Relaxed point defects in LuIn3O6 (R32)

Each is one defect in a periodic cell, named by the atoms that it adds and removes. Nearby atoms may have rearranged, and its site needn't be the most stable one. Unless it was free, the lattice is the bulk crystal's, which may come from another functional.

O in place of one In atom (In35Lu12O73, charge -2, atomic moments summing to 0.9 μB), loosely relaxed in r2SCAN:
120
Lattice="8.3126 4.7993 0 8.3126 -4.7993 0 2.7709 -1.5998 -19.4977" pbc="T T T"
Lu 11.075 -3.195 -18.619
Lu 8.299 1.601 -18.601
Lu 13.837 1.589 -18.4
Lu 2.735 -1.572 -17.912
Lu 8.313 -1.596 -17.933
Lu 13.851 -1.639 -17.911
O 6.353 -1.594 -17.245
O 14.836 0.068 -17.237
O 12.023 1.51 -17.222
O 11.935 -4.586 -17.035
O 14.963 -3.26 -17.007
O 9.451 -3.214 -17.022
O 11.87 -1.747 -17.015
O 17.401 -1.746 -16.999
O 9.137 0.186 -17.011
In 11.084 0.041 -16.161
In 8.231 -4.734 -16.092
In 5.538 -0.108 -16.088
In 11.095 -3.209 -15.466
In 8.304 1.609 -15.48
O 10.019 -4.823 -14.579
O 13.036 -3.299 -14.557
O 10.325 -1.4 -14.555
O 10.263 1.393 -14.553
O 7.687 -3.421 -14.502
O 15.816 -1.449 -14.537
O 4.678 -1.246 -14.503
O 7.221 0.028 -14.54
O 12.74 -0.011 -14.532
O 13.576 1.15 -14.451
In 8.298 -1.616 -13.753
In 2.807 -1.62 -13.747
In 13.926 -1.65 -13.64
In 8.375 -4.781 -13.026
In 5.524 -0.01 -13.019
In 11.019 -0.019 -12.969
O 14.655 -3.06 -12.085
O 9.168 -3.002 -12.1
O 6.677 -1.595 -12.126
O 12.218 -1.574 -12.121
O 3.591 -0.175 -12.076
O 9.104 -0.184 -12.124
O 14.725 -0.237 -12.101
O 11.869 1.749 -12.131
O 9.441 3.194 -12.138
In 13.86 1.578 -11.408
In 11.1 -3.195 -11.283
In 8.31 1.604 -11.295
In 2.775 -1.6 -10.602
In 8.303 -1.612 -10.601
In 13.859 -1.592 -10.56
O 7.186 -3.218 -9.751
O 4.732 -1.788 -9.754
O 13.023 0.189 -9.753
O 10.27 -4.626 -9.709
O 12.732 -3.184 -9.705
O 10.259 -1.778 -9.714
O 15.807 -1.792 -9.711
O 7.502 0.173 -9.72
O 9.958 1.606 -9.726
In 8.316 -4.8 -8.896
In 5.541 -0.009 -8.906
In 11.081 0.002 -8.894
In 11.082 -3.199 -8.172
In 8.312 1.597 -8.176
In 13.854 1.599 -8.227
O 9.128 -3.377 -7.33
O 6.361 -1.424 -7.349
O 11.907 -1.415 -7.338
O 3.894 -0.009 -7.339
O 9.436 -0.002 -7.331
O 14.973 -0.002 -7.349
O 6.358 1.419 -7.333
O 11.907 1.421 -7.339
O 9.134 3.379 -7.331
In 8.306 -1.601 -6.484
In 13.856 -1.599 -6.478
In 11.085 3.195 -6.478
In 5.537 -0.003 -5.79
In 11.082 -0.001 -5.783
In 16.624 0 -5.785
O 7.483 -3.026 -4.943
O 4.423 -1.606 -4.935
O 9.963 -1.606 -4.942
O 1.953 -0.173 -4.938
O 7.489 -0.177 -4.944
O 13.03 -0.178 -4.94
O 4.714 1.773 -4.947
O 10.253 1.775 -4.94
O 7.192 3.198 -4.944
In 11.084 -3.201 -4.041
In 8.306 1.6 -4.045
In 13.849 1.593 -4.043
In 8.31 -1.603 -3.381
In 13.848 -1.601 -3.367
In 11.078 3.198 -3.365
O 9.451 -3.167 -2.514
O 6.384 -1.813 -2.517
O 11.918 -1.816 -2.529
O 3.572 0.164 -2.521
O 9.084 0.173 -2.517
O 14.626 0.179 -2.524
O 6.686 1.631 -2.534
O 12.198 1.611 -2.524
O 9.143 3.019 -2.525
Lu 8.293 -4.778 -1.618
Lu 5.56 -0.003 -1.631
Lu 11.059 -0.024 -1.622
Lu 11.099 -3.255 -0.853
Lu 8.334 1.645 -0.861
Lu 13.789 1.604 -0.858
O 4.704 -1.375 -0.06
O 10.247 -1.447 -0.051
O 12.696 -0.079 -0.088
O 7.196 0.009 -0.052
O 4.793 1.447 -0.095
O 7.424 3.43 -0.081
O 7.463 -3.356 -0.044
O 1.586 -0.025 -0.047
O 10.286 1.389 -0.048

O in place of one In atom (In35Lu12O73, charge -4, atomic moments summing to 0.9 μB), loosely relaxed in r2SCAN:
120
Lattice="8.3126 4.7993 0 8.3126 -4.7993 0 2.7709 -1.5998 -19.4977" pbc="T T T"
O 4.412 -1.625 -19.475
O 15.491 -1.59 -19.458
O 13.011 -0.241 -19.472
O 10.29 1.733 -19.473
O 10.096 -5.159 -19.342
O 13.294 -3.026 -19.343
Lu 11.188 -3.349 -18.97
Lu 13.868 1.56 -18.671
Lu 8.322 1.591 -18.64
Lu 8.397 -1.66 -17.979
Lu 13.864 -1.615 -17.851
Lu 11.09 3.146 -17.902
O 11.987 -4.631 -17.112
O 9.486 -3.299 -17.091
O 6.392 -1.794 -17.06
O 11.858 -1.791 -17.09
O 15.033 -3.24 -16.976
O 17.454 -1.847 -16.963
O 9.176 0.145 -17.034
O 14.763 0.204 -17.034
O 12.263 1.523 -17.019
In 5.577 -0.04 -16.187
In 11.103 -0.039 -16.167
In 16.683 -0.035 -16.171
In 11.112 -3.231 -15.607
In 5.591 -3.224 -15.498
In 8.341 1.558 -15.457
O 13.049 -3.412 -14.651
O 10.013 -4.817 -14.627
O 7.537 -3.401 -14.618
O 4.744 -1.454 -14.633
O 10.298 -1.463 -14.631
O 15.836 -1.443 -14.61
O 7.219 -0.046 -14.61
O 12.773 -0.03 -14.638
O 10.297 1.389 -14.602
In 13.874 -1.637 -13.769
In 8.357 -1.631 -13.745
In 11.11 3.181 -13.727
In 5.561 -0.025 -13.055
In 11.117 -0.021 -13.047
In 16.654 -0.022 -13.044
O 14.715 -3.042 -12.26
O 12.225 -1.639 -12.258
O 14.688 -0.183 -12.252
O 9.163 -3.038 -12.213
O 6.691 -1.628 -12.227
O 3.612 -0.204 -12.205
O 9.16 -0.196 -12.213
O 11.924 1.769 -12.219
O 9.468 3.178 -12.209
In 11.108 -3.218 -11.315
In 8.337 1.584 -11.308
In 13.874 1.586 -11.326
In 13.883 -1.604 -10.659
In 2.784 -1.607 -10.556
In 8.331 -1.615 -10.607
O 12.766 -3.205 -9.885
O 15.83 -1.773 -9.867
O 13.024 0.159 -9.894
O 10.24 -4.617 -9.804
O 7.203 -3.216 -9.816
O 4.764 -1.772 -9.83
O 10.285 -1.801 -9.801
O 7.515 0.174 -9.826
O 9.98 1.564 -9.799
In 11.128 -0.063 -8.896
In 16.57 -0.001 -8.852
In 5.588 0.05 -8.922
In 5.469 -3.146 -8.175
In 11.074 -3.308 -8.148
In 8.426 1.661 -8.136
O 4.035 0.045 -7.471
O 9.123 -3.335 -7.352
O 11.912 -1.52 -7.359
O 6.402 -1.406 -7.438
O 9.425 -0.04 -7.39
O 14.887 0.039 -7.409
O 11.904 1.278 -7.442
O 6.454 1.452 -7.382
O 8.991 3.478 -7.375
In 8.295 -1.579 -6.469
In 13.894 -1.599 -6.526
In 5.443 -0.087 -5.873
In 11.092 0.104 -5.849
In 8.447 -4.808 -5.725
O 7.374 -3.007 -5.096
O 2.183 -0.187 -5.129
O 4.782 1.764 -4.951
O 9.991 -1.57 -4.908
O 7.433 -0.21 -4.94
O 13.025 -0.196 -4.925
O 7.22 3.212 -4.915
O 10.195 1.628 -4.796
O 4.597 -1.507 -4.633
In 11.152 -3.207 -4.139
In 8.273 1.528 -4.057
In 13.864 1.566 -4.05
O 9.203 -4.031 -3.586
In 11.053 3.158 -3.592
In 8.365 -1.74 -3.382
In 13.863 -1.607 -3.428
O 6.439 -1.872 -2.451
O 11.901 -1.834 -2.51
O 9.059 0.103 -2.451
O 14.64 0.11 -2.453
O 3.487 0.163 -2.473
O 6.634 1.606 -2.493
O 12.178 1.59 -2.458
O 9.186 2.952 -2.456
Lu 8.374 -4.753 -1.675
Lu 5.515 -0.075 -1.725
O 9.079 -2.63 -1.55
Lu 11.044 -0.029 -1.627
Lu 11.124 -3.223 -0.89
Lu 8.299 1.584 -0.939
Lu 13.828 1.557 -0.924
O 4.717 -1.414 -0.053
O 7.183 -0.087 -0.078
O 4.801 1.384 -0.028

Lu in place of one O atom (In36Lu13O71, charge +1), loosely relaxed in r2SCAN:
120
Lattice="8.3126 4.7993 0 8.3126 -4.7993 0 2.7709 -1.5998 -19.4977" pbc="T T T"
O 7.449 -0.159 -19.46
O 12.986 -0.179 -19.453
O 10.29 -4.952 -19.414
O 7.492 -2.923 -19.407
O 15.436 -1.597 -19.423
O 9.924 -1.479 -19.42
Lu 5.503 -3.171 -18.604
Lu 11.067 -3.121 -18.584
Lu 8.299 1.606 -18.574
Lu 2.762 -1.565 -17.845
Lu 8.282 -1.563 -17.803
Lu 13.834 -1.578 -17.828
O 11.927 -4.563 -17.016
O 9.42 -3.213 -17.011
O 14.968 -3.212 -16.999
O 6.286 -1.74 -17.013
O 11.858 -1.746 -16.988
O 17.401 -1.729 -17.028
O 9.15 0.239 -16.996
O 14.705 0.225 -17.032
O 12.201 1.583 -17.017
In 8.298 -4.783 -16.112
In 5.526 0.022 -16.116
In 11.072 0.025 -16.123
In 5.529 -3.183 -15.471
In 11.072 -3.187 -15.443
In 8.3 1.617 -15.443
O 9.952 -4.791 -14.606
O 7.465 -3.367 -14.582
O 13.017 -3.373 -14.592
O 4.711 -1.423 -14.585
O 10.249 -1.409 -14.61
O 15.802 -1.413 -14.602
O 7.182 0.016 -14.6
O 12.737 0.017 -14.588
O 10.243 1.425 -14.594
In 8.311 -1.583 -13.769
In 13.852 -1.609 -13.768
In 11.062 3.205 -13.772
In 8.335 -4.795 -13.036
In 5.518 0.02 -13.036
In 11.069 -0.027 -13.041
O 9.155 -3.01 -12.219
O 14.677 -3.031 -12.182
O 6.691 -1.571 -12.244
O 12.203 -1.629 -12.209
O 3.562 -0.173 -12.21
O 9.139 -0.182 -12.167
O 14.689 -0.233 -12.234
O 11.855 1.787 -12.249
O 9.42 3.193 -12.174
In 13.85 1.59 -11.694
In 11.084 -3.21 -11.325
In 8.31 1.585 -11.334
In 8.318 -1.618 -10.676
In 13.852 -1.624 -10.67
In 11.069 3.193 -10.681
O 7.242 -3.325 -9.981
O 4.775 -1.675 -9.985
O 12.905 0.172 -9.988
O 10.302 -4.653 -9.731
O 12.733 -3.175 -9.716
O 10.225 -1.839 -9.725
O 15.776 -1.819 -9.733
O 7.509 0.123 -9.737
O 9.993 1.606 -9.717
In 16.657 -0.039 -8.951
In 11.062 -0.068 -8.944
In 5.541 0.009 -8.911
In 13.839 1.603 -8.792
In 11.092 -3.226 -8.19
In 8.313 1.557 -8.237
O 14.864 -0.027 -7.444
O 9.117 -3.432 -7.313
O 6.353 -1.692 -7.34
O 11.927 -1.413 -7.317
O 3.937 -0.062 -7.302
O 9.513 0.035 -7.309
O 6.423 1.211 -7.268
O 12.132 1.47 -7.287
O 9.072 3.36 -7.329
In 13.889 -1.809 -6.563
In 11.019 3.165 -6.606
In 8.382 -1.58 -6.525
Lu 14.023 1.362 -6.103
In 8.482 -4.843 -5.719
In 11.068 -0.042 -5.741
In 5.484 -0.113 -5.638
O 7.179 3.246 -4.959
O 7.485 -3.104 -4.9
O 9.963 -1.643 -4.921
O 2.132 -0.204 -4.937
O 7.533 -0.22 -4.919
O 4.762 1.794 -4.907
O 10.337 1.828 -4.905
O 13.008 -0.045 -4.844
In 8.274 1.606 -4.054
In 11.15 -3.17 -4.006
In 5.374 -2.768 -3.525
In 13.864 -1.488 -3.363
In 8.374 -1.57 -3.348
In 10.929 3.264 -3.266
O 9.458 -3.185 -2.514
O 11.932 -1.751 -2.477
O 3.588 0.174 -2.482
O 9.134 0.241 -2.504
O 6.643 1.675 -2.499
O 9.009 3.1 -2.531
O 14.497 0.311 -2.361
O 6.582 -1.714 -2.166
O 12.084 1.86 -2.157
Lu 8.218 -4.707 -1.567
Lu 11.075 0.023 -1.534
Lu 5.54 0.087 -1.501
Lu 11.05 -3.178 -0.855
Lu 8.294 1.667 -0.866
Lu 5.521 -3.162 -0.576
O 10.242 -1.38 -0.004
O 1.589 0.007 -0.03
O 7.461 3.449 -0.005

Lu in place of one O atom (In36Lu13O71, charge +3), loosely relaxed in r2SCAN:
120
Lattice="8.3126 4.7993 0 8.3126 -4.7993 0 2.7709 -1.5998 -19.4977" pbc="T T T"
O 7.51 -2.98 -19.483
O 9.956 -1.593 -19.475
O 15.473 -1.637 -19.466
O 10.331 -4.991 -19.435
Lu 13.836 1.593 -18.734
Lu 11.115 -3.18 -18.568
Lu 8.342 1.565 -18.618
Lu 2.794 -1.613 -17.877
Lu 8.31 -1.609 -17.877
Lu 13.874 -1.617 -17.879
O 6.286 -1.743 -17.088
O 14.784 0.202 -17.109
O 12.222 1.492 -17.074
O 11.946 -4.635 -16.957
O 9.433 -3.233 -16.98
O 15.001 -3.248 -17.02
O 17.441 -1.781 -17.036
O 9.163 0.178 -17.018
O 11.918 -1.775 -16.943
In 5.571 -0.002 -16.108
In 11.067 -0.019 -16.111
In 16.651 -0.04 -16.114
In 13.881 1.573 -15.698
In 8.314 1.569 -15.474
In 11.096 -3.224 -15.427
O 9.95 -4.821 -14.595
O 13.049 -3.441 -14.579
O 10.281 -1.442 -14.58
O 15.82 -1.448 -14.613
O 7.192 -0.027 -14.583
O 10.253 1.365 -14.597
O 7.344 -3.384 -14.462
O 4.796 -1.636 -14.433
O 12.866 0.119 -14.436
In 13.883 -1.666 -13.762
In 11.048 3.158 -13.768
In 8.332 -1.608 -13.716
In 11.024 -0.079 -12.98
In 16.687 -0.066 -13.011
In 5.542 0.011 -12.98
In 13.819 1.553 -12.753
O 12.225 -1.67 -12.252
O 3.556 -0.185 -12.253
O 9.145 -3.064 -12.196
O 14.705 -3.039 -12.168
O 6.673 -1.627 -12.176
O 14.732 -0.222 -12.187
O 11.829 1.736 -12.218
O 9.443 3.131 -12.178
O 9.115 -0.269 -12.103
In 11.098 -3.219 -11.321
In 8.331 1.538 -11.301
In 2.807 -1.611 -10.681
In 13.867 -1.601 -10.68
In 8.233 -1.776 -10.565
O 4.747 -1.545 -9.917
O 12.852 0.061 -9.943
O 15.803 -1.748 -9.763
O 10.356 -4.642 -9.747
O 12.739 -3.136 -9.736
O 10.23 -1.841 -9.733
O 7.538 0.136 -9.722
O 9.996 1.625 -9.744
In 8.343 -4.654 -9.076
Lu 5.566 -3.213 -9.065
In 11.022 -0.054 -8.96
In 5.566 0.087 -8.928
In 8.336 1.668 -8.255
In 11.114 -3.191 -8.197
O 12.106 1.548 -7.453
O 6.399 -1.566 -7.425
O 14.843 0.14 -7.418
O 9.103 3.471 -7.412
O 9.157 -3.352 -7.301
O 11.907 -1.364 -7.317
O 3.963 0.028 -7.299
O 9.492 0.097 -7.339
O 6.411 1.411 -7.336
In 2.732 -1.554 -6.602
In 13.884 -1.607 -6.562
In 8.381 -1.527 -6.561
In 5.563 -3.147 -6.252
In 8.381 -4.793 -5.827
In 11.065 0 -5.789
In 5.564 0.089 -5.772
O 7.345 -3.073 -4.958
O 9.949 -1.604 -4.961
O 2.024 -0.176 -4.983
O 7.515 -0.185 -4.968
O 13.077 0.038 -4.964
O 10.311 1.827 -5.001
O 4.727 1.867 -4.97
O 7.192 3.244 -4.975
O 4.601 -1.682 -4.947
In 11.099 -3.184 -4.072
In 8.339 1.623 -4.084
In 5.565 -3.186 -3.578
In 2.755 -1.572 -3.411
In 8.364 -1.558 -3.39
In 13.887 -1.629 -3.386
O 9.449 -3.181 -2.561
O 11.939 -1.761 -2.558
O 3.611 0.174 -2.562
O 9.163 0.208 -2.555
O 6.694 1.585 -2.551
O 9.147 3.031 -2.545
O 6.536 -1.822 -2.319
O 14.579 0.087 -2.321
O 12.194 1.758 -2.328
Lu 8.33 -4.79 -1.597
Lu 5.554 -0.007 -1.591
Lu 11.104 0.01 -1.593
Lu 11.102 -3.181 -0.921
Lu 8.312 1.59 -0.909
Lu 5.573 -3.213 -0.624
O 1.641 0.017 -0.057
O 10.274 -1.41 -0.019
O 4.74 1.401 -0.041
O 10.254 1.377 -0.014
O 7.531 3.384 -0.013

Lu in place of one O atom (In36Lu13O71, charge +5), loosely relaxed in r2SCAN:
120
Lattice="8.3126 4.7993 0 8.3126 -4.7993 0 2.7709 -1.5998 -19.4977" pbc="T T T"
O 9.928 -1.615 -19.472
O 15.462 -1.63 -19.483
O 10.248 1.778 -19.484
O 10.271 -4.989 -19.443
Lu 13.819 1.599 -18.765
Lu 11.094 -3.195 -18.587
Lu 8.297 1.572 -18.594
Lu 8.286 -1.623 -17.915
Lu 13.856 -1.594 -17.909
Lu 11.076 3.192 -17.894
O 6.269 -1.718 -17.079
O 14.781 0.213 -17.077
O 12.202 1.49 -17.08
O 17.435 -1.792 -16.967
O 9.069 0.161 -16.954
O 11.927 -4.642 -16.938
O 9.411 -3.209 -16.929
O 14.976 -3.177 -16.924
O 11.908 -1.76 -16.944
In 11.009 -0.002 -16.185
In 5.564 0.021 -16.098
In 16.649 -0.041 -16.099
In 5.55 -3.205 -15.747
In 11.089 -3.216 -15.461
In 8.309 1.621 -15.417
O 10.373 -1.393 -14.57
O 10.305 1.426 -14.612
O 9.917 -4.743 -14.525
O 13.005 -3.489 -14.531
O 15.8 -1.367 -14.486
O 7.167 0.002 -14.485
O 7.31 -3.289 -14.363
O 4.836 -1.618 -14.386
O 12.978 0.148 -14.363
In 13.827 -1.722 -13.812
In 2.753 -1.563 -13.751
In 8.423 -1.551 -13.826
In 11.084 0.027 -13.014
In 8.364 -4.746 -12.919
In 5.559 -3.203 -12.91
In 5.583 0.023 -12.887
O 9.088 -0.06 -12.282
O 9.171 -2.878 -12.17
O 14.677 -2.914 -12.164
O 12.277 -1.547 -12.204
O 3.592 -0.156 -12.191
O 11.909 1.787 -12.176
O 9.458 3.226 -12.177
O 6.54 -1.663 -11.756
O 14.919 0.232 -11.659
In 11.145 -3.168 -11.319
In 8.303 1.7 -11.306
In 8.525 -1.354 -10.718
In 11.055 3.204 -10.658
In 13.855 -1.533 -10.598
Lu 5.921 -3.013 -9.895
O 10.229 -4.578 -9.797
O 12.745 -3.171 -9.757
O 10.311 -1.739 -9.758
O 7.476 0.213 -9.806
O 9.952 1.577 -9.778
O 15.808 -1.792 -9.706
O 13.028 0.129 -9.674
O 4.48 -1.616 -9.609
In 5.528 0.022 -8.878
In 16.787 -0.196 -8.767
In 11.154 0.047 -8.846
In 11.133 -3.194 -8.198
In 8.344 1.51 -8.201
O 6.657 -1.928 -8.002
O 9.47 -0.05 -7.361
O 15.038 -0.073 -7.443
O 9.197 -3.491 -7.348
O 11.922 -1.437 -7.309
O 3.967 0.019 -7.266
O 6.406 1.29 -7.319
O 11.879 1.407 -7.28
O 9.15 3.261 -7.274
In 13.882 1.545 -6.711
In 8.364 -1.659 -6.601
In 13.888 -1.67 -6.561
In 2.793 -1.596 -6.492
In 16.673 -0.076 -5.727
In 11.059 -0.038 -5.747
In 5.524 0.112 -5.66
O 7.305 -3.087 -5.165
O 4.693 -1.776 -5.214
O 13.137 -0.014 -5.097
O 9.918 -1.66 -4.979
O 7.499 -0.245 -5.03
O 7.175 3.152 -4.958
O 2.015 -0.221 -4.935
O 10.299 1.77 -4.884
O 4.689 1.863 -4.94
In 11.067 -3.203 -4.057
In 8.317 1.561 -4.072
In 13.852 1.591 -3.806
In 8.325 -1.585 -3.422
In 13.872 -1.63 -3.385
In 10.993 3.187 -3.33
O 9.41 -3.199 -2.569
O 11.915 -1.774 -2.559
O 3.589 0.137 -2.568
O 6.66 1.56 -2.557
O 6.452 -1.829 -2.456
O 9.105 0.164 -2.533
O 9.083 3.012 -2.503
O 14.591 0.121 -2.434
O 12.197 1.694 -2.437
Lu 5.535 -0.029 -1.611
Lu 11.067 -0.002 -1.619
Lu 16.602 0.007 -1.595
Lu 11.083 -3.184 -0.927
Lu 8.27 1.587 -0.906
Lu 13.854 1.573 -0.767
O 4.717 -1.411 -0.015
O 10.263 -1.42 -0.003
O 1.611 0.02 -0.05
O 4.716 1.402 -0.028
O 10.237 1.388 -0.034

Lu in place of one O atom (In36Lu13O71, charge +2, atomic moments summing to 0.8 μB), loosely relaxed in r2SCAN:
120
Lattice="8.3126 4.7993 0 8.3126 -4.7993 0 2.7709 -1.5998 -19.4977" pbc="T T T"
O 7.453 -0.158 -19.464
O 12.993 -0.175 -19.46
O 10.291 -4.952 -19.414
O 7.489 -2.925 -19.41
O 15.438 -1.597 -19.423
O 9.926 -1.486 -19.426
Lu 5.503 -3.168 -18.599
Lu 11.07 -3.123 -18.579
Lu 8.301 1.606 -18.571
Lu 2.761 -1.564 -17.839
Lu 8.283 -1.563 -17.803
Lu 13.836 -1.576 -17.825
O 11.926 -4.563 -17.007
O 9.421 -3.211 -17.004
O 14.97 -3.21 -16.992
O 6.288 -1.739 -17.006
O 11.86 -1.745 -16.982
O 17.401 -1.729 -17.02
O 9.149 0.238 -16.989
O 14.705 0.226 -17.026
O 12.201 1.585 -17.009
In 8.299 -4.782 -16.111
In 5.527 0.024 -16.115
In 11.072 0.025 -16.121
In 5.53 -3.182 -15.471
In 11.072 -3.186 -15.442
In 8.301 1.618 -15.443
O 9.952 -4.789 -14.596
O 7.463 -3.368 -14.571
O 13.017 -3.371 -14.584
O 4.714 -1.424 -14.575
O 10.25 -1.41 -14.6
O 15.803 -1.413 -14.593
O 7.182 0.019 -14.59
O 12.737 0.022 -14.576
O 10.242 1.425 -14.586
In 8.31 -1.582 -13.771
In 13.852 -1.607 -13.77
In 11.063 3.205 -13.775
In 8.335 -4.796 -13.038
In 5.517 0.022 -13.039
In 11.068 -0.026 -13.044
O 9.15 -3.011 -12.209
O 14.674 -3.031 -12.17
O 6.689 -1.569 -12.235
O 12.202 -1.625 -12.2
O 3.563 -0.173 -12.202
O 9.141 -0.182 -12.156
O 14.688 -0.231 -12.224
O 11.855 1.787 -12.24
O 9.418 3.195 -12.164
In 13.849 1.592 -11.704
In 11.082 -3.208 -11.331
In 8.308 1.585 -11.337
In 8.316 -1.618 -10.678
In 13.85 -1.621 -10.673
In 11.068 3.195 -10.684
O 7.244 -3.322 -9.971
O 4.77 -1.673 -9.977
O 12.903 0.17 -9.978
O 10.299 -4.653 -9.728
O 12.731 -3.173 -9.714
O 10.223 -1.838 -9.722
O 15.775 -1.817 -9.729
O 7.51 0.124 -9.732
O 9.993 1.609 -9.712
In 11.057 -0.066 -8.946
In 5.541 0.013 -8.918
In 16.655 -0.039 -8.949
In 13.838 1.602 -8.8
In 11.09 -3.226 -8.197
In 8.312 1.561 -8.238
O 14.852 -0.022 -7.451
O 6.359 -1.686 -7.354
O 9.117 -3.435 -7.313
O 11.922 -1.413 -7.323
O 3.934 -0.062 -7.312
O 9.507 0.032 -7.316
O 6.414 1.231 -7.283
O 12.122 1.48 -7.303
O 9.076 3.36 -7.33
In 13.882 -1.794 -6.555
In 11.019 3.171 -6.596
In 8.385 -1.585 -6.522
Lu 14.009 1.379 -6.119
In 8.476 -4.847 -5.718
In 5.493 -0.1 -5.654
In 11.061 -0.043 -5.744
O 7.177 3.24 -4.972
O 7.473 -3.107 -4.91
O 9.963 -1.647 -4.931
O 2.125 -0.209 -4.942
O 7.535 -0.223 -4.933
O 13.013 -0.055 -4.868
O 4.756 1.792 -4.921
O 10.343 1.827 -4.917
In 8.275 1.604 -4.053
In 11.147 -3.174 -4.004
In 5.401 -2.813 -3.515
In 13.866 -1.502 -3.358
In 8.38 -1.565 -3.342
In 10.93 3.263 -3.259
O 9.459 -3.185 -2.52
O 11.931 -1.752 -2.489
O 3.59 0.175 -2.492
O 9.14 0.244 -2.514
O 6.647 1.667 -2.511
O 9.009 3.096 -2.54
O 14.501 0.294 -2.363
O 6.579 -1.718 -2.184
O 12.096 1.852 -2.182
Lu 8.225 -4.711 -1.559
Lu 11.079 0.022 -1.532
Lu 5.54 0.082 -1.502
Lu 8.295 1.663 -0.862
Lu 11.053 -3.176 -0.849
Lu 5.524 -3.163 -0.568
O 10.243 -1.379 -0.006
O 1.592 0.009 -0.029
O 7.465 3.445 -0.003

Lu in place of one O atom (In36Lu13O71, charge +4, atomic moments summing to 0.7 μB), loosely relaxed in r2SCAN:
120
Lattice="8.3126 4.7993 0 8.3126 -4.7993 0 2.7709 -1.5998 -19.4977" pbc="T T T"
O 9.927 -1.615 -19.472
O 15.46 -1.634 -19.484
O 10.25 1.781 -19.488
O 10.272 -4.991 -19.443
Lu 13.818 1.598 -18.775
Lu 11.092 -3.196 -18.585
Lu 8.299 1.57 -18.596
Lu 8.288 -1.623 -17.911
Lu 13.854 -1.601 -17.907
Lu 11.074 3.19 -17.894
O 6.265 -1.721 -17.095
O 14.783 0.209 -17.095
O 12.197 1.484 -17.092
O 17.43 -1.793 -16.975
O 9.084 0.161 -16.967
O 11.924 -4.642 -16.945
O 9.411 -3.216 -16.939
O 14.974 -3.194 -16.938
O 11.904 -1.765 -16.948
In 11.017 -0.009 -16.161
In 5.558 0.009 -16.09
In 16.645 -0.042 -16.096
In 13.862 1.587 -15.762
In 11.085 -3.22 -15.451
In 8.303 1.608 -15.421
O 10.351 -1.403 -14.57
O 10.286 1.41 -14.603
O 9.915 -4.762 -14.541
O 13.009 -3.483 -14.538
O 15.794 -1.38 -14.505
O 7.172 -0.015 -14.496
O 7.305 -3.305 -14.391
O 4.814 -1.621 -14.425
O 12.945 0.132 -14.404
In 13.831 -1.716 -13.793
In 8.405 -1.572 -13.774
In 2.74 -1.579 -13.745
In 11.058 0.001 -12.991
In 8.36 -4.77 -12.916
In 5.585 0.015 -12.89
In 13.842 1.586 -12.941
O 9.201 -2.923 -12.198
O 14.69 -2.933 -12.172
O 12.285 -1.557 -12.208
O 3.594 -0.172 -12.209
O 9.088 -0.132 -12.219
O 11.891 1.771 -12.187
O 9.452 3.2 -12.174
O 6.535 -1.681 -11.828
O 14.867 0.18 -11.744
In 11.166 -3.184 -11.313
In 8.312 1.65 -11.288
In 8.513 -1.476 -10.632
In 13.874 -1.541 -10.593
In 11.066 3.203 -10.645
Lu 5.957 -3.02 -9.919
O 10.293 -4.577 -9.784
O 12.779 -3.174 -9.753
O 10.385 -1.733 -9.763
O 7.497 0.195 -9.788
O 9.974 1.579 -9.775
O 15.828 -1.78 -9.721
O 13.065 0.126 -9.654
O 4.515 -1.613 -9.63
In 5.549 0.02 -8.867
In 11.172 0.055 -8.851
In 8.429 -4.86 -8.847
In 11.149 -3.184 -8.199
In 8.352 1.561 -8.211
O 6.605 -1.868 -7.926
O 15.028 -0.052 -7.398
O 9.467 -0.019 -7.359
O 9.22 -3.449 -7.315
O 11.926 -1.423 -7.291
O 3.974 0.029 -7.256
O 6.418 1.311 -7.304
O 11.866 1.423 -7.271
O 9.147 3.339 -7.333
In 13.863 1.563 -6.698
In 13.892 -1.66 -6.554
In 8.358 -1.632 -6.605
In 2.769 -1.571 -6.514
In 16.667 -0.055 -5.763
In 11.05 -0.023 -5.751
In 5.523 0.109 -5.672
O 4.658 -1.76 -5.175
O 7.305 -3.068 -5.136
O 13.12 -0.01 -5.068
O 9.918 -1.64 -4.962
O 7.491 -0.232 -5.011
O 2.003 -0.211 -4.931
O 10.28 1.785 -4.893
O 4.694 1.861 -4.929
O 7.183 3.172 -4.941
In 11.064 -3.197 -4.064
In 8.311 1.572 -4.067
In 13.852 1.596 -3.8
In 8.32 -1.585 -3.427
In 13.869 -1.621 -3.389
In 11.004 3.191 -3.353
O 9.411 -3.193 -2.561
O 11.915 -1.773 -2.551
O 3.586 0.141 -2.562
O 9.1 0.165 -2.526
O 6.659 1.574 -2.543
O 9.1 3.01 -2.49
O 6.452 -1.827 -2.443
O 14.59 0.125 -2.423
O 12.193 1.696 -2.429
Lu 5.534 -0.025 -1.613
Lu 11.064 0 -1.622
Lu 16.606 0.006 -1.601
Lu 11.083 -3.183 -0.93
Lu 8.271 1.587 -0.903
Lu 13.854 1.572 -0.764
O 1.609 0.023 -0.051
O 4.718 -1.409 -0.017
O 10.261 -1.42 -0.005
O 4.716 1.401 -0.029
O 10.237 1.382 -0.031
